Relaxed point defects in CuAlO2 (P63/mmc)

Each is one defect in a periodic cell, named by the atoms that it adds and removes. Nearby atoms may have rearranged, and its site needn't be the most stable one. Unless it was free, the lattice is the bulk crystal's, which may come from another functional.

Al in place of one O atom (Al25Cu24O47, charge -1, atomic moments summing to 1.3 μB), loosely relaxed in r2SCAN:
96
Lattice="8.5348 4.9276 0 0 9.8551 0 0 0 11.2951" pbc="T T T"
Al 7.092 7.368 0.006
O 1.463 4.1 0.903
O 4.276 4.07 0.927
O 0.009 6.536 0.926
O 2.854 6.529 0.923
O 5.666 6.532 0.913
O 1.465 8.943 0.884
O 4.273 8.999 0.926
O 7.082 9.059 0.87
O 2.9 11.456 0.897
O 5.689 11.474 0.917
O 7.097 13.876 0.888
Al 0.119 1.309 2.109
Cu 6.795 9.447 2.737
Cu 2.618 1.629 2.802
Cu 1.524 4.086 2.794
Cu 4.261 4.107 2.793
Cu 7.212 4.207 2.792
Cu 2.826 6.544 2.788
Cu 0.015 6.561 2.795
Cu 6.041 6.587 2.814
Cu 4.239 9.024 2.791
Cu 1.384 9.08 2.792
Cu 5.629 11.592 2.784
Cu 8.132 7.811 3.439
O 5.682 11.509 4.649
O 2.836 1.647 4.704
O 1.421 4.111 4.714
O 4.263 4.111 4.66
O 7.114 4.112 4.695
O 0.002 6.575 4.663
O 2.847 6.569 4.652
O 5.708 6.576 4.732
O 1.428 9.031 4.692
O 4.275 9.035 4.657
O 7.115 9.065 4.734
O 8.531 6.575 4.94
Al 4.26 2.465 5.613
Al 2.845 4.932 5.623
Al 5.686 4.924 5.629
Al 1.432 7.402 5.614
Al 4.272 7.385 5.609
Al 2.849 9.852 5.625
Al 5.688 9.865 5.633
Al 7.107 12.334 5.612
Al 1.431 2.453 5.718
Al 0.003 4.953 5.666
Al 0.003 9.851 5.676
Al 7.098 7.363 5.799
O 2.859 3.293 6.603
O 4.25 5.742 6.585
O 1.432 5.776 6.588
O 0.004 8.2 6.59
O 2.865 8.2 6.579
O 5.668 8.229 6.619
O 4.281 10.674 6.577
O 7.103 10.714 6.589
O 5.673 13.129 6.581
O 7.066 5.696 6.682
O 8.533 8.277 6.683
O 1.475 10.636 6.654
Cu 2.873 3.279 8.446
Cu 1.436 5.749 8.441
Cu 4.261 5.72 8.439
Cu 0.01 8.171 8.435
Cu 2.87 8.18 8.435
Cu 4.284 10.651 8.432
Cu 7.112 10.698 8.438
Cu 5.675 13.118 8.435
Cu 0.008 3.305 8.519
Cu 7.073 5.693 8.508
Cu 5.658 8.205 8.46
Cu 1.478 10.624 8.477
O 2.865 3.252 10.292
O 1.427 5.71 10.292
O 4.273 5.705 10.295
O 7.135 5.724 10.342
O 0.013 8.154 10.28
O 2.868 8.166 10.288
O 5.682 8.175 10.298
O 1.434 10.636 10.311
O 4.281 10.637 10.284
O 7.125 10.66 10.283
O 5.688 13.108 10.287
O 0.01 3.214 10.368
Al 0.014 9.779 11.205
Al 5.689 9.828 11.231
Al 1.462 2.425 11.267
Al 0.008 4.892 11.285
Al 2.86 4.893 11.256
Al 5.694 4.892 11.282
Al 1.441 7.336 11.251
Al 4.275 7.35 11.271
Al 2.864 9.811 11.266
Al 4.281 12.287 11.254
Al 7.116 12.274 11.253

Al in place of one O atom (Al25Cu24O47, charge -3), loosely relaxed in r2SCAN:
96
Lattice="8.5348 4.9276 0 0 9.8551 0 0 0 11.2951" pbc="T T T"
Al 1.476 2.419 0.048
Al 0.024 9.784 0.013
Al 7.144 7.341 0.072
O 7.116 9.061 0.802
O 1.491 4.141 0.872
O 4.288 4.062 0.914
O 0.03 6.535 0.905
O 2.872 6.528 0.909
O 5.642 6.51 0.891
O 1.509 8.92 0.869
O 4.301 8.99 0.912
O 2.981 11.438 0.863
O 5.708 11.466 0.9
O 7.081 13.836 0.863
Al 0.165 1.426 2.195
Cu 6.814 9.738 2.619
Cu 2.589 1.626 2.794
Cu 1.343 3.829 2.782
Cu 4.237 4.106 2.786
Cu 7.333 4.364 2.79
Cu 5.909 6.486 2.808
Cu 0.047 6.6 2.786
Cu 2.846 6.559 2.782
Cu 4.296 9.019 2.79
Cu 1.347 9.173 2.791
Cu 5.539 11.677 2.779
Cu 7.744 7.875 3.392
O 1.415 4.11 4.739
O 4.253 4.102 4.662
O 7.098 4.103 4.724
O 2.841 6.564 4.656
O 1.436 9.021 4.717
O 4.276 9.025 4.671
O 2.853 11.49 4.727
O 5.674 11.511 4.655
O 8.533 11.502 4.668
O 5.682 6.561 4.759
O 7.107 9.039 4.836
O 8.508 6.59 4.919
Al 4.252 2.457 5.618
Al 2.831 4.922 5.612
Al 5.679 4.917 5.632
Al 1.424 7.399 5.611
Al 4.262 7.377 5.617
Al 2.843 9.85 5.627
Al 5.683 9.857 5.638
Al 7.105 12.333 5.608
Al 1.42 2.454 5.683
Al 0.003 4.938 5.668
Al 8.533 4.927 5.654
Al 7.098 7.368 5.82
O 2.856 3.286 6.606
O 5.66 3.269 6.583
O 4.23 5.725 6.59
O 1.425 5.779 6.589
O 0.001 8.202 6.597
O 2.861 8.194 6.584
O 5.643 8.21 6.647
O 4.282 10.663 6.586
O 7.101 10.727 6.596
O 0.013 3.33 6.708
O 7.063 5.699 6.689
O 1.461 10.642 6.659
Cu 2.865 3.264 8.447
Cu 4.255 5.702 8.437
Cu 1.442 5.759 8.433
Cu 0.023 8.192 8.439
Cu 2.879 8.173 8.433
Cu 4.302 10.631 8.429
Cu 7.122 10.709 8.432
Cu 5.665 13.119 8.428
Cu 0.042 3.278 8.528
Cu 7.089 5.691 8.518
Cu 5.66 8.18 8.479
Cu 1.458 10.631 8.498
O 2.881 3.246 10.286
O 1.449 5.726 10.271
O 4.282 5.69 10.282
O 0.033 8.165 10.28
O 2.895 8.16 10.275
O 5.705 8.151 10.299
O 1.441 10.634 10.338
O 4.312 10.617 10.263
O 7.147 10.673 10.263
O 5.693 13.098 10.266
O 0.047 3.2 10.358
O 7.157 5.714 10.354
Al 1.458 7.34 11.245
Al 5.713 9.81 11.211
Al 4.303 12.28 11.232
Al 7.136 12.273 11.242
Al 0.038 4.884 11.258
Al 2.877 4.89 11.25
Al 5.714 4.879 11.278
Al 4.292 7.343 11.26
Al 2.883 9.807 11.266

Al in place of one O atom (Al25Cu24O47, charge +2, atomic moments summing to 0.7 μB), loosely relaxed in r2SCAN:
96
Lattice="8.5348 4.9276 0 0 9.8551 0 0 0 11.2951" pbc="T T T"
Al 5.695 4.915 0.013
Al 2.842 9.842 0.012
O 2.835 1.655 0.943
O 1.365 4.07 0.945
O 0.001 6.526 0.925
O 5.702 6.583 0.944
O 7.17 9 0.936
O 4.264 4.106 0.97
O 2.847 6.551 0.962
O 1.426 9 0.97
O 4.273 9.033 0.97
O 5.689 11.48 0.961
O 7.11 13.93 0.973
Al 8.529 8.32 2.059
Cu 0.001 1.245 2.687
Cu 2.782 1.659 2.812
Cu 4.345 4.122 2.834
Cu -0.001 6.471 2.803
Cu 2.899 6.641 2.826
Cu 5.753 6.593 2.812
Cu 1.417 8.998 2.83
Cu 4.189 9.048 2.834
Cu 5.634 11.57 2.827
Cu 7.112 13.931 2.833
Cu 1.871 4.404 2.927
Cu 6.658 9.335 2.933
O 0 1.608 4.668
O 2.841 1.643 4.668
O 1.451 4.12 4.733
O 4.275 4.112 4.681
O 2.852 6.576 4.675
O 5.693 6.572 4.668
O 1.423 9.03 4.677
O 4.259 9.04 4.682
O 7.084 9.046 4.738
O 5.682 11.503 4.677
O 8.534 11.492 4.666
O 7.109 13.959 4.677
Al 1.416 2.452 5.628
Al 4.265 2.464 5.646
Al 0 4.929 5.649
Al 1.42 7.394 5.641
Al 4.269 7.392 5.646
Al 7.12 7.38 5.629
Al 7.114 12.321 5.641
Al 0 0.007 5.653
Al 2.852 4.93 5.685
Al 5.696 4.932 5.652
Al 2.838 9.859 5.651
Al 5.682 9.857 5.688
O 0.002 3.276 6.595
O 2.858 3.274 6.605
O 5.692 3.287 6.603
O 7.109 5.745 6.617
O 1.423 5.766 6.605
O 4.273 5.752 6.606
O 0 8.214 6.594
O 2.843 8.214 6.602
O 5.677 8.201 6.606
O 1.427 10.673 6.618
O 4.261 10.679 6.607
O 7.113 10.694 6.606
Cu 0 3.227 8.446
Cu 2.875 3.287 8.443
Cu 1.451 5.762 8.442
Cu -0.001 8.202 8.449
Cu 5.659 8.214 8.444
Cu 7.086 10.693 8.443
Cu 5.698 3.293 8.462
Cu 7.143 5.732 8.483
Cu 4.295 5.755 8.461
Cu 2.839 8.219 8.461
Cu 1.395 10.658 8.483
Cu 4.239 10.682 8.46
O 0.002 3.225 10.345
O 2.877 3.31 10.311
O 1.455 5.731 10.307
O 4.299 5.755 10.331
O 0 8.168 10.322
O 2.839 8.212 10.336
O 5.659 8.237 10.311
O 4.238 10.683 10.33
O 7.082 10.66 10.306
O 5.698 13.141 10.337
O 1.368 0.815 10.39
O 7.169 5.742 10.389
Al 0 4.972 11.135
Al 1.512 2.46 11.172
Al 7.024 7.389 11.169
Al 2.886 4.941 11.258
Al 1.43 7.371 11.285
Al 4.253 7.393 11.289
Al 0.001 9.753 11.288
Al 5.651 9.869 11.258
Al 4.284 12.32 11.289
Al 7.106 12.3 11.286

Al in place of one O atom (Al25Cu24O47, charge -2, atomic moments summing to 0.6 μB), loosely relaxed in r2SCAN:
96
Lattice="8.5348 4.9276 0 0 9.8551 0 0 0 11.2951" pbc="T T T"
Al 7.14 7.358 0.046
O 7.113 9.061 0.806
O 1.475 4.101 0.891
O 4.288 4.064 0.924
O 0.029 6.536 0.914
O 2.872 6.522 0.915
O 5.67 6.515 0.916
O 1.502 8.924 0.868
O 4.299 8.994 0.918
O 2.932 11.449 0.885
O 5.703 11.475 0.91
O 7.104 13.87 0.889
Al 0.17 1.396 2.203
Cu 6.81 9.736 2.619
Cu 2.669 1.613 2.795
Cu 1.369 3.935 2.793
Cu 4.243 4.11 2.793
Cu 7.273 4.267 2.796
Cu 5.832 6.518 2.82
Cu 0.051 6.589 2.793
Cu 2.85 6.56 2.787
Cu 4.293 9.011 2.793
Cu 1.349 9.158 2.793
Cu 5.547 11.683 2.787
Cu 7.759 7.875 3.38
O 1.415 4.102 4.72
O 4.256 4.103 4.665
O 7.103 4.108 4.708
O 2.844 6.561 4.658
O 5.688 6.561 4.741
O 1.434 9.015 4.712
O 4.278 9.024 4.669
O 2.846 11.493 4.705
O 5.675 11.509 4.657
O 8.533 11.499 4.67
O 7.108 9.035 4.822
O 8.509 6.587 4.897
Al 4.255 2.457 5.619
Al 2.834 4.922 5.615
Al 5.681 4.917 5.637
Al 1.426 7.395 5.616
Al 4.263 7.376 5.621
Al 2.844 9.845 5.623
Al 5.685 9.855 5.64
Al 7.106 12.33 5.611
Al 0.001 0.002 5.653
Al 1.417 2.451 5.68
Al 0 4.936 5.668
Al 7.103 7.367 5.815
O 2.854 3.283 6.598
O 5.666 3.271 6.585
O 4.239 5.727 6.593
O 1.426 5.768 6.59
O 2.86 8.194 6.586
O 5.648 8.207 6.643
O 1.463 10.643 6.642
O 4.277 10.665 6.584
O 7.101 10.721 6.597
O 8.533 13.13 6.592
O 0.017 3.326 6.695
O 7.067 5.699 6.684
Cu 2.871 3.266 8.443
Cu 1.444 5.745 8.439
Cu 4.262 5.71 8.443
Cu 0.014 8.186 8.437
Cu 2.88 8.169 8.435
Cu 4.288 10.642 8.433
Cu 7.122 10.711 8.436
Cu 5.679 13.119 8.436
Cu 0.038 3.284 8.515
Cu 7.09 5.694 8.515
Cu 5.656 8.174 8.476
Cu 1.469 10.626 8.474
O 0.041 3.209 10.345
O 2.88 3.246 10.288
O 1.449 5.713 10.287
O 4.288 5.694 10.295
O 0.028 8.166 10.282
O 2.893 8.156 10.28
O 5.7 8.151 10.301
O 1.45 10.632 10.316
O 4.3 10.629 10.279
O 7.14 10.679 10.269
O 5.701 13.106 10.283
O 7.158 5.721 10.354
Al 1.458 7.339 11.247
Al 5.71 9.816 11.212
Al 4.296 12.284 11.246
Al 1.469 2.418 11.278
Al 0.029 4.888 11.262
Al 2.875 4.885 11.263
Al 5.715 4.885 11.281
Al 4.294 7.343 11.268
Al 0.038 9.788 11.272
Al 2.881 9.801 11.267
Al 7.137 12.281 11.252

Al in place of one Cu atom (Al25Cu23O48, charge +2), relaxed in r2SCAN:
96
Lattice="8.5348 4.9276 0 0 9.8551 0 0 0 11.2951" pbc="T T T"
O 2.833 1.646 0.977
O 1.42 4.092 0.979
O 4.27 4.107 0.975
O 7.122 4.114 0.978
O -0.001 6.565 0.975
O 2.844 6.568 0.975
O 5.7 6.573 0.976
O 1.414 9.04 0.977
O 4.263 9.035 0.974
O 7.115 9.023 0.976
O 5.69 11.498 0.975
O 0 1.642 1.057
Cu 2.815 1.648 2.824
Al 0.034 1.662 2.824
Cu 1.41 4.073 2.824
Cu 4.274 4.11 2.823
Cu 7.133 4.132 2.824
Cu -0.001 6.565 2.824
Cu 2.842 6.563 2.824
Cu 5.716 6.574 2.824
Cu 4.263 9.035 2.824
Cu 7.122 9.008 2.823
Cu 1.406 9.054 2.824
Cu 5.692 11.505 2.825
O 0 1.642 4.59
O 2.832 1.646 4.671
O 1.418 4.093 4.669
O 4.27 4.108 4.672
O 7.12 4.114 4.669
O 2.843 6.568 4.674
O 5.7 6.574 4.672
O 1.413 9.041 4.672
O 4.263 9.036 4.675
O 7.114 9.023 4.671
O 5.688 11.499 4.675
O 8.534 11.493 4.673
Al 5.691 4.929 5.65
Al 1.422 7.382 5.65
Al 4.26 7.395 5.649
Al 5.681 9.858 5.65
Al 7.112 12.31 5.65
Al 1.441 2.474 5.676
Al 4.274 2.469 5.65
Al 2.854 4.93 5.65
Al 7.093 7.402 5.67
Al -0.001 9.833 5.67
Al 2.844 9.854 5.65
Al 8.532 9.853 5.65
O 1.406 0.829 6.59
O 0 3.265 6.59
O 2.853 3.289 6.605
O 1.423 5.735 6.6
O 4.276 5.754 6.601
O 7.13 5.759 6.59
O 0 8.202 6.604
O 2.835 8.214 6.601
O 5.682 8.216 6.605
O 4.259 10.684 6.601
O 7.111 10.666 6.601
O 5.7 13.145 6.601
Cu 1.406 0.827 8.472
Cu 2.859 3.294 8.472
Cu 1.424 5.736 8.471
Cu 4.275 5.756 8.472
Cu 7.128 5.757 8.472
Cu -0.001 8.196 8.472
Cu 2.834 8.213 8.472
Cu 5.676 8.22 8.472
Cu 8.533 8.195 8.471
Cu 4.259 10.684 8.472
Cu 7.108 10.665 8.472
Cu 5.701 13.144 8.472
O 2.854 3.29 10.339
O 5.7 3.29 10.343
O 1.422 5.736 10.342
O 4.276 5.754 10.342
O 0 8.202 10.339
O 2.835 8.215 10.342
O 5.682 8.217 10.338
O 4.258 10.683 10.342
O 7.11 10.665 10.343
O 1.406 0.83 10.353
O -0.001 3.265 10.352
O 7.131 5.758 10.353
Al 1.442 2.474 11.267
Al -0.001 4.926 11.293
Al 2.852 4.932 11.292
Al 5.691 4.929 11.293
Al 1.422 7.381 11.293
Al 4.26 7.396 11.294
Al 7.093 7.402 11.272
Al 0.001 9.832 11.273
Al 2.844 9.854 11.293
Al 5.68 9.858 11.293
Al 4.275 12.322 11.293
Al 7.112 12.31 11.293

Al in place of one Cu atom (Al25Cu23O48, charge +1, atomic moments summing to 0.7 μB), relaxed in r2SCAN:
96
Lattice="8.5348 4.9276 0 0 9.8551 0 0 0 11.2951" pbc="T T T"
Al 4.27 2.466 -0.001
Al 2.849 4.928 -0.001
Al 1.423 7.387 -0.001
Al 4.265 7.392 0
Al 5.687 9.856 -0.001
Al 7.112 12.314 0
O 2.839 1.644 0.964
O 1.421 4.1 0.962
O 4.269 4.106 0.97
O 7.117 4.11 0.966
O 0 6.568 0.969
O 2.845 6.569 0.969
O 5.696 6.571 0.965
O 8.533 6.569 0.999
O 1.418 9.037 0.965
O 4.266 9.034 0.968
O 7.114 9.027 0.965
O 5.689 11.497 0.969
Cu 2.793 1.647 2.824
Al 0.028 1.661 2.824
Cu 1.398 4.053 2.824
Cu 4.27 4.107 2.825
Cu 7.14 4.148 2.824
Cu 0 6.568 2.824
Cu 2.845 6.571 2.823
Cu 5.734 6.573 2.824
Cu 4.265 9.034 2.824
Cu 7.133 8.993 2.824
Cu 1.398 9.072 2.824
Cu 5.688 11.495 2.824
O 8.532 6.569 4.649
O 2.838 1.644 4.685
O 1.42 4.1 4.685
O 4.268 4.107 4.68
O 7.116 4.111 4.683
O -0.001 6.568 4.679
O 2.845 6.57 4.678
O 5.695 6.572 4.682
O 1.417 9.038 4.683
O 4.265 9.034 4.679
O 7.113 9.028 4.684
O 5.689 11.497 4.678
Al 2.847 4.93 5.649
Al 5.69 4.927 5.649
Al 1.423 7.387 5.648
Al 4.264 7.393 5.648
Al 2.845 9.854 5.65
Al 5.686 9.857 5.648
Al 4.271 12.319 5.649
Al 7.111 12.314 5.648
Al 1.433 2.469 5.672
Al 0 4.927 5.65
Al 7.101 7.397 5.669
Al 0 9.843 5.668
O 1.415 0.824 6.604
O 0 3.275 6.604
O 2.852 3.288 6.609
O 1.423 5.745 6.605
O 4.27 5.75 6.604
O 7.12 5.752 6.603
O 0 8.206 6.607
O 2.842 8.213 6.604
O 5.685 8.215 6.608
O 4.265 10.678 6.605
O 7.112 10.672 6.604
O 5.693 13.141 6.604
Cu 1.418 0.822 8.471
Cu 2.858 3.292 8.471
Cu 1.424 5.746 8.472
Cu 4.269 5.752 8.471
Cu 7.115 5.751 8.472
Cu -0.001 8.199 8.471
Cu 2.842 8.211 8.472
Cu 5.678 8.218 8.472
Cu 8.533 8.207 8.472
Cu 4.267 10.678 8.472
Cu 7.11 10.674 8.472
Cu 5.693 13.139 8.472
O 1.414 0.825 10.339
O 0 3.275 10.339
O 2.85 3.288 10.333
O 1.423 5.744 10.339
O 4.27 5.751 10.339
O 7.12 5.752 10.34
O 0 8.206 10.335
O 2.842 8.213 10.339
O 5.685 8.214 10.335
O 4.265 10.678 10.339
O 7.111 10.673 10.338
O 5.693 13.141 10.34
Al 1.434 2.469 11.271
Al 5.689 4.927 11.294
Al 7.102 7.396 11.275
Al 0 9.842 11.275
Al 2.845 9.854 11.293
Al 8.534 9.855 11.293
